Relaxed point defects in Ba4Bi2Se (I-42d)

Each is one defect in a periodic cell, named by the atoms that it adds and removes. Nearby atoms may have rearranged, and its site needn't be the most stable one. Unless it was free, the lattice is the bulk crystal's, which may come from another functional.

One Se vacancy (Ba48Bi24Se11), relaxed in r2SCAN+rVV10:
83
Lattice="10.3736 0 0 0 -10.3736 0 0 0 -31.2497" pbc="T T T"
Ba 7.026 -9.619 -30.706
Ba 3.347 -0.754 -30.706
Bi 3.878 -7.78 -29.942
Bi 6.495 -2.594 -29.942
Ba 7.105 -5.927 -29.184
Ba 3.268 -4.447 -29.184
Se 0 -5.187 -28.654
Ba 0.749 -8.419 -28.028
Ba 9.625 -1.955 -28.028
Bi 7.786 -9.082 -27.346
Bi 2.588 -1.291 -27.346
Ba 4.463 -8.457 -26.578
Ba 5.91 -1.917 -26.578
Se 5.187 -5.187 -26.052
Ba 8.441 -5.921 -25.468
Ba 1.933 -4.453 -25.468
Bi 1.297 -7.771 -24.7
Bi 9.077 -2.602 -24.7
Ba 8.453 -9.645 -23.978
Ba 1.921 -0.728 -23.978
Se 5.187 0 -23.437
Ba 4.454 -7.113 -22.868
Ba 5.919 -3.261 -22.868
Bi 7.776 -6.482 -22.12
Bi 2.598 -3.891 -22.12
Ba 0.724 -7.105 -21.355
Ba 9.65 -3.269 -21.355
Se 0 0 -20.816
Ba 7.111 -9.644 -20.273
Ba 3.262 -0.729 -20.273
Bi 3.893 -7.782 -19.52
Bi 6.481 -2.592 -19.52
Ba 7.103 -5.917 -18.77
Ba 3.27 -4.456 -18.77
Se 0 -5.187 -18.225
Ba 0.731 -8.455 -17.671
Ba 9.642 -1.919 -17.671
Bi 7.781 -9.077 -16.924
Bi 2.593 -1.296 -16.924
Ba 4.458 -8.455 -16.172
Ba 5.916 -1.919 -16.172
Se 5.187 -5.187 -15.625
Ba 8.455 -5.916 -15.078
Ba 1.919 -4.458 -15.078
Bi 1.296 -7.781 -14.326
Bi 9.077 -2.593 -14.326
Ba 8.455 -9.642 -13.578
Ba 1.919 -0.731 -13.578
Se 5.187 0 -13.024
Ba 4.456 -7.103 -12.48
Ba 5.917 -3.27 -12.48
Bi 7.782 -6.481 -11.73
Bi 2.592 -3.893 -11.73
Ba 0.729 -7.111 -10.977
Ba 9.644 -3.262 -10.977
Se 0 0 -10.434
Ba 7.105 -9.65 -9.895
Ba 3.269 -0.724 -9.895
Bi 3.891 -7.776 -9.13
Bi 6.482 -2.598 -9.13
Ba 7.113 -5.919 -8.382
Ba 3.261 -4.454 -8.382
Se 0 -5.187 -7.813
Ba 0.728 -8.453 -7.272
Ba 9.645 -1.921 -7.272
Bi 7.771 -9.077 -6.55
Bi 2.602 -1.297 -6.55
Ba 4.453 -8.441 -5.782
Ba 5.921 -1.933 -5.782
Se 5.187 -5.187 -5.198
Ba 8.457 -5.91 -4.672
Ba 1.917 -4.463 -4.672
Bi 1.291 -7.786 -3.904
Bi 9.082 -2.588 -3.904
Ba 8.419 -9.625 -3.221
Ba 1.955 -0.749 -3.221
Se 5.187 0 -2.596
Ba 4.447 -7.105 -2.066
Ba 5.927 -3.268 -2.066
Bi 7.78 -6.495 -1.307
Bi 2.594 -3.878 -1.307
Ba 0.754 -7.026 -0.543
Ba 9.619 -3.347 -0.543
